Relaxed structures: I4/m Nb21S8(110) on Fm-3m TiN(100)

2 cells of Nb21S8(110) on 9 of TiN(100), with [001] along [01-3]; the film is strained by +4.9% and −3.7% in the plane and −0.3% along its normal. The learned potential PET-MAD placed the film on the substrate, for up to three pairs of terminations. DFT then relaxed up to 6 Å on each side of the interface, with the rest of the substrate held and the rest of the film rigid, and the same atoms of each slab alone.

The interface (54 N, 42 Nb, 16 S and 54 Ti atoms), relaxed in r2SCAN+rVV10:
166
Lattice="2.9929 5.9858 0 -11.9716 2.9929 0 0 0 38.4" pbc="T T F"
N -11.97 2.992 7.481
N -8.977 2.993 7.481
N -5.984 2.993 7.481
N -2.991 2.993 7.481
N 0.001 2.993 7.481
N -8.977 5.985 7.481
N -5.984 5.985 7.481
N -2.991 5.985 7.481
N 0.001 5.985 7.481
Ti -4.489 1.494 7.663
Ti -1.496 1.494 7.663
Ti -10.475 4.487 7.663
Ti -7.482 4.487 7.663
Ti -4.489 4.487 7.663
Ti -1.496 4.487 7.663
Ti 1.496 4.487 7.663
Ti -7.482 7.48 7.663
Ti -4.489 7.48 7.663
N -4.49 1.495 9.644
N -1.497 1.495 9.644
N -10.475 4.488 9.644
N -7.482 4.488 9.644
N -4.49 4.488 9.644
N -1.497 4.488 9.644
N 1.496 4.488 9.644
N -7.482 7.481 9.644
N -4.49 7.481 9.644
Ti -8.981 2.991 9.665
Ti -5.988 2.991 9.665
Ti -2.995 2.991 9.665
Ti -0.002 2.991 9.665
Ti -8.981 5.984 9.665
Ti -5.988 5.984 9.665
Ti -2.995 5.984 9.665
Ti -0.002 5.984 9.665
Ti 2.991 5.984 9.665
Ti -4.492 1.496 11.745
Ti -1.499 1.496 11.745
Ti -10.478 4.489 11.745
Ti -7.485 4.489 11.745
Ti -4.492 4.489 11.745
Ti -1.499 4.489 11.745
Ti 1.494 4.489 11.745
Ti -7.485 7.482 11.745
Ti -4.492 7.482 11.745
N -8.979 2.992 11.774
N -5.986 2.992 11.774
N -2.993 2.992 11.774
N 0 2.992 11.774
N -8.979 5.984 11.774
N -5.986 5.984 11.774
N -2.993 5.984 11.774
N 0 5.984 11.774
N 2.992 5.984 11.774
N -1.498 1.494 13.843
N -10.475 4.492 13.843
N -4.491 1.492 13.87
Ti -11.97 2.993 13.873
Ti -8.979 3 13.89
Ti -5.981 2.992 13.871
Ti -2.998 2.992 13.876
Ti -0.001 2.993 13.883
N -7.483 4.49 13.864
N -4.492 4.49 13.873
N -1.499 4.487 13.869
N 1.493 4.49 13.853
Ti -8.989 5.993 13.884
Ti -5.983 5.988 13.88
Ti -2.997 5.985 13.887
Ti 0.004 5.98 13.88
N -7.48 7.483 13.861
N -4.487 7.485 13.873
Ti -1.483 1.477 15.949
Ti -10.489 4.503 15.945
Ti -4.49 1.481 16.009
N -8.975 3.005 15.985
N -5.985 2.999 15.994
N -2.991 2.986 15.957
N -0.009 2.998 16.001
Ti -7.494 4.5 16.002
Ti -4.49 4.496 16.017
Ti -1.509 4.481 16.015
Ti 1.504 4.491 15.959
N -8.981 5.997 16.004
N -5.984 5.993 15.965
N -2.987 5.985 16.014
N -0.001 5.978 15.991
N 2.992 5.984 16.009
Ti -7.483 7.502 16.004
Ti -4.469 7.494 16.015
N -1.481 1.475 18.024
Ti -3.005 2.917 17.979
Ti -9.009 3.036 18.017
Ti -5.926 6.008 17.997
Ti 0.023 0.077 18.119
N -4.449 1.463 18.113
Ti -0.026 2.945 18.059
Ti -5.956 2.976 18.089
N -1.522 4.442 18.147
N -10.491 4.522 18.07
N -7.504 4.51 18.06
N -4.508 4.5 18.129
N 1.485 4.489 18.132
Ti 0.09 5.917 18.051
Ti -2.973 5.995 18.085
Ti -9.106 6.052 18.077
N -7.482 7.506 18.064
N -4.434 7.504 18.158
Nb -7.524 4.495 20.122
Nb -7.036 7.295 20.091
Nb -4.005 1.291 20.23
Nb -1.996 4.027 20.216
Nb -4.838 4.694 20.305
Nb -7.169 1.824 20.471
Nb 2.009 5.684 21.089
Nb 0.521 2.651 21.3
S -1.892 1.948 21.512
S -0.292 5.01 21.61
Nb -10.003 3.316 21.785
Nb -8.706 6.335 21.852
Nb -2.76 5.909 22.114
Nb -4.273 2.923 22.265
Nb -5.79 6.92 22.77
Nb -7.243 3.977 22.895
Nb -1.571 3.657 23.364
Nb -0.077 6.667 23.371
S -9.663 4.963 23.604
S -8.137 7.994 23.59
Nb -0.223 1.27 23.895
Nb 1.257 4.278 23.912
Nb -6.209 1.766 24.067
Nb -4.665 4.797 24.073
Nb -9.23 2.991 25.032
Nb -7.724 5.999 25.031
Nb -3.463 2.503 25.426
Nb -1.967 5.496 25.426
S -11.278 3.836 26.134
Nb -6.543 3.795 26.108
S -9.781 6.829 26.134
Nb -5.047 6.788 26.108
Nb -0.327 3.15 26.253
Nb 1.169 6.143 26.253
S -5.668 1.603 26.608
S -4.172 4.595 26.608
Nb -9.286 4.785 27.533
Nb -7.79 7.778 27.533
S -2.276 2.26 27.612
S -0.779 5.253 27.612
Nb -7.737 2.384 28.403
Nb -6.241 5.377 28.403
Nb -4.497 2.949 28.488
Nb -3 5.941 28.488
Nb -0.103 1.222 28.552
Nb 1.394 4.215 28.552
Nb -2.917 0.733 29.535
S -9.821 3.158 29.494
Nb -1.421 3.726 29.535
S -8.325 6.151 29.494
S -6.297 3.544 30.192
S -4.801 6.537 30.192
Nb -10.561 5.351 30.406
Nb -9.064 8.344 30.406
Nb -3.855 4.274 30.599
Nb -2.358 7.267 30.599
S -1.003 1.669 30.984
S 0.493 4.662 30.984

The strained slab of I4/m Nb21S8(110) alone (42 Nb and 16 S atoms), relaxed in r2SCAN+rVV10:
58
Lattice="2.9929 5.9858 0 -11.9716 2.9929 0 0 0 25.6" pbc="T T F"
Nb -7.827 4.329 7.218
Nb -6.331 7.322 7.218
Nb -4.09 1.365 7.62
Nb -2.592 4.359 7.62
Nb -6.829 2.128 8.283
Nb -5.332 5.121 8.283
S -1.833 2.134 8.497
S -0.336 5.127 8.498
Nb 0.612 2.862 8.853
Nb 2.108 5.855 8.853
Nb -9.744 3.328 8.987
Nb -8.248 6.321 8.987
Nb -4.146 3.013 9.583
Nb -2.65 6.006 9.583
Nb -7.137 4.118 10.285
Nb -5.641 7.112 10.285
Nb -1.392 3.704 10.613
Nb 0.105 6.696 10.614
S -9.569 5.101 10.769
S -8.072 8.094 10.769
Nb -0.072 1.364 11.293
Nb 1.425 4.357 11.293
Nb -6.012 1.911 11.47
Nb -4.516 4.904 11.47
Nb -9.057 3.094 12.284
Nb -7.56 6.087 12.284
Nb -3.241 2.595 12.783
Nb -1.745 5.588 12.783
S -11.056 3.927 13.492
Nb -6.321 3.887 13.465
S -9.559 6.92 13.492
Nb -4.825 6.88 13.465
Nb -0.105 3.241 13.611
Nb 1.391 6.234 13.611
S -5.446 1.694 13.966
S -3.95 4.687 13.966
Nb -9.064 4.876 14.89
Nb -7.568 7.869 14.89
S -2.054 2.352 14.97
S -0.557 5.344 14.97
Nb -7.515 2.475 15.761
Nb -4.275 3.04 15.845
Nb -6.019 5.468 15.761
Nb -2.778 6.033 15.845
Nb 0.119 1.313 15.909
Nb 1.616 4.306 15.909
Nb -2.695 0.824 16.892
S -9.599 3.249 16.851
Nb -1.199 3.817 16.892
S -8.103 6.242 16.851
S -6.075 3.636 17.549
S -4.579 6.629 17.549
Nb -10.339 5.442 17.763
Nb -8.842 8.435 17.763
Nb -5.129 1.373 17.956
Nb -3.633 4.365 17.956
S -0.781 1.76 18.341
S 0.715 4.753 18.341

The interface (54 N, 42 Nb, 16 S and 54 Ti atoms), relaxed in r2SCAN+rVV10:
166
Lattice="2.9929 5.9858 0 -11.9716 2.9929 0 0 0 38.4" pbc="T T F"
N -11.97 2.992 7.336
N -8.977 2.993 7.336
N -5.984 2.993 7.336
N -2.991 2.993 7.336
N 0.001 2.993 7.336
N -8.977 5.985 7.336
N -5.984 5.985 7.336
N -2.991 5.985 7.336
N 0.001 5.985 7.336
Ti -4.489 1.494 7.518
Ti -1.496 1.494 7.518
Ti -10.475 4.487 7.518
Ti -7.482 4.487 7.518
Ti -4.489 4.487 7.518
Ti -1.496 4.487 7.518
Ti 1.496 4.487 7.518
Ti -7.482 7.48 7.518
Ti -4.489 7.48 7.518
N -4.49 1.495 9.499
N -1.497 1.495 9.499
Ti -8.981 2.991 9.519
Ti -5.988 2.991 9.519
Ti -2.995 2.991 9.519
Ti -0.002 2.991 9.519
N -10.475 4.488 9.499
N -7.482 4.488 9.499
N -4.49 4.488 9.499
N -1.497 4.488 9.499
N 1.496 4.488 9.499
Ti -8.981 5.984 9.519
Ti -5.988 5.984 9.519
Ti -2.995 5.984 9.519
Ti -0.002 5.984 9.519
Ti 2.991 5.984 9.519
N -7.482 7.481 9.499
N -4.49 7.481 9.499
Ti -4.492 1.496 11.599
Ti -1.499 1.496 11.599
N -8.979 2.992 11.629
N -5.986 2.992 11.629
N -2.993 2.992 11.629
N 0 2.992 11.629
Ti -10.478 4.489 11.599
Ti -7.485 4.489 11.599
Ti -4.492 4.489 11.599
Ti -1.499 4.489 11.599
Ti 1.494 4.489 11.599
N -8.979 5.984 11.629
N -5.986 5.984 11.629
N -2.993 5.984 11.629
N 0 5.984 11.629
N 2.992 5.984 11.629
Ti -7.485 7.482 11.599
Ti -4.492 7.482 11.599
N -4.492 1.494 13.737
N -1.498 1.494 13.694
Ti -8.973 2.991 13.735
Ti -2.999 2.996 13.746
Ti -0.001 2.995 13.726
N -10.474 4.491 13.695
N -7.478 4.495 13.724
N -4.49 4.49 13.714
N -1.502 4.489 13.726
N 1.496 4.491 13.699
Ti -8.972 5.984 13.721
Ti -5.974 5.988 13.741
Ti -0.002 5.981 13.726
Ti 2.988 5.984 13.723
N -7.479 7.482 13.725
N -4.485 7.487 13.713
Ti -5.989 3 13.76
Ti -2.992 5.989 13.755
Ti -1.505 1.494 15.794
N -8.974 3.01 15.83
N -0.005 2.993 15.84
Ti -10.476 4.506 15.805
Ti -4.485 4.51 15.831
Ti 1.497 4.482 15.803
N -8.973 6.002 15.838
N -0.008 5.979 15.833
Ti -4.493 7.477 15.827
Ti -4.48 1.49 15.912
N -11.965 2.995 15.853
N -5.981 3 15.883
N -3.002 2.99 15.852
Ti -7.482 4.518 15.872
Ti -1.497 4.476 15.861
N -5.984 6 15.88
N -2.981 5.987 15.891
Ti -7.47 7.5 15.87
N -1.51 1.475 17.828
Ti -8.988 3.044 17.839
Ti -0.005 0.058 17.932
Ti -0.003 2.92 17.919
Ti -6.002 3.012 17.883
Ti -2.993 3.012 17.869
N -10.494 4.506 17.857
N 1.516 4.471 17.854
Ti 0.045 5.936 17.919
Ti -3.031 5.994 17.931
Ti -9.024 6.095 17.926
N -4.464 7.492 17.936
N -1.502 4.445 18.028
N -7.507 4.525 17.993
N -4.496 4.495 17.961
Ti -5.941 5.993 17.957
N -7.457 7.551 17.989
N -4.473 1.501 18.08
Nb -7.921 4.752 20.116
Nb -4.06 1.323 20.168
S 0.639 5.607 20.238
Nb -7.01 7.815 20.18
S -0.227 2.216 20.345
Nb -1.697 4.33 20.315
S -5.795 5.704 20.794
S -7.506 2.587 20.911
Nb -9.999 6.218 20.958
S -3.843 3.352 21.498
Nb 2.777 5.918 21.459
S -2.572 6.258 21.703
Nb -1.662 2.317 22.451
Nb -9.263 3.538 22.52
Nb -0.174 5.308 22.502
Nb -7.688 6.448 22.533
Nb -6.016 3.968 22.666
Nb -4.612 6.985 22.715
S 2 4.256 23.323
S 0.499 1.348 23.395
Nb -4.386 1.669 23.486
Nb -2.931 4.609 23.549
S -8.213 4.851 24.354
S -6.717 7.863 24.361
Nb -0.02 3.379 24.741
Nb 1.524 6.34 24.69
S -2.475 2.612 24.918
Nb -7.321 2.66 24.874
Nb -5.834 5.641 24.882
S -0.989 5.643 24.917
Nb -10.346 3.946 25.576
Nb -8.85 6.939 25.576
Nb -4.589 3.426 26.017
Nb -3.092 6.419 26.017
Nb -7.668 4.651 26.853
Nb -6.172 7.644 26.853
Nb -1.617 2.227 27.226
Nb -0.12 5.22 27.226
S -4.204 1.489 27.548
S -2.707 4.482 27.548
Nb 1.229 2.836 27.628
Nb 2.726 5.829 27.628
Nb -6.613 2.46 28.057
Nb -5.117 5.453 28.057
Nb -9.586 3.58 28.753
Nb -8.09 6.573 28.753
Nb -4.031 3.262 29.299
Nb -2.534 6.255 29.299
Nb -2.585 0.86 29.485
S -0.117 1.577 29.481
Nb -1.089 3.853 29.485
S 1.38 4.569 29.481
Nb -6.972 4.439 30.095
Nb -5.476 7.431 30.095
Nb -9.849 5.366 30.549
Nb -8.353 8.359 30.549
Nb -5.916 2.294 31.099
Nb -4.419 5.287 31.099

The strained slab of I4/m Nb21S8(110) alone (42 Nb and 16 S atoms), relaxed in r2SCAN+rVV10:
58
Lattice="2.9929 5.9858 0 -11.9716 2.9929 0 0 0 25.6" pbc="T T F"
S -0.82 1.837 7.221
S 0.676 4.83 7.22
Nb -8.405 5.221 7.606
Nb -6.909 8.213 7.606
Nb -3.185 1.122 7.87
Nb -1.689 4.114 7.87
S -7.468 2.939 7.958
S -5.971 5.931 7.958
Nb 1.088 2.796 8.724
Nb 2.583 5.787 8.723
S -3.982 3.346 8.751
S -2.485 6.339 8.751
Nb -1.675 2.26 9.729
Nb -9.304 3.515 9.728
Nb -0.179 5.253 9.728
Nb -7.807 6.508 9.728
Nb -6.043 4.097 9.813
Nb -4.546 7.09 9.813
S 0.472 1.232 10.64
S 1.969 4.225 10.641
Nb -4.455 1.705 10.707
Nb -2.959 4.698 10.707
S -8.163 4.876 11.613
S -6.666 7.869 11.613
Nb 0.012 3.334 12.031
Nb 1.508 6.328 12.031
Nb -7.273 2.689 12.078
S -2.485 2.652 12.127
S -0.989 5.645 12.127
Nb -5.777 5.682 12.078
Nb -10.323 3.971 12.82
Nb -8.827 6.964 12.82
Nb -4.565 3.451 13.26
Nb -3.069 6.444 13.26
Nb -7.645 4.676 14.097
Nb -6.149 7.669 14.097
Nb -1.593 2.252 14.469
Nb -0.097 5.245 14.469
S -4.181 1.514 14.792
S -2.684 4.507 14.792
Nb 1.252 2.861 14.871
Nb 2.749 5.854 14.871
Nb -6.59 2.485 15.301
Nb -5.093 5.478 15.301
Nb -9.563 3.605 15.997
Nb -8.066 6.598 15.997
Nb -4.008 3.287 16.543
Nb -2.511 6.28 16.543
Nb -2.562 0.885 16.729
S -0.094 1.601 16.725
Nb -1.066 3.878 16.729
S 1.403 4.594 16.725
Nb -6.949 4.463 17.338
Nb -5.452 7.456 17.338
Nb -9.826 5.391 17.793
Nb -8.33 8.384 17.793
Nb -5.893 2.319 18.343
Nb -4.396 5.312 18.343
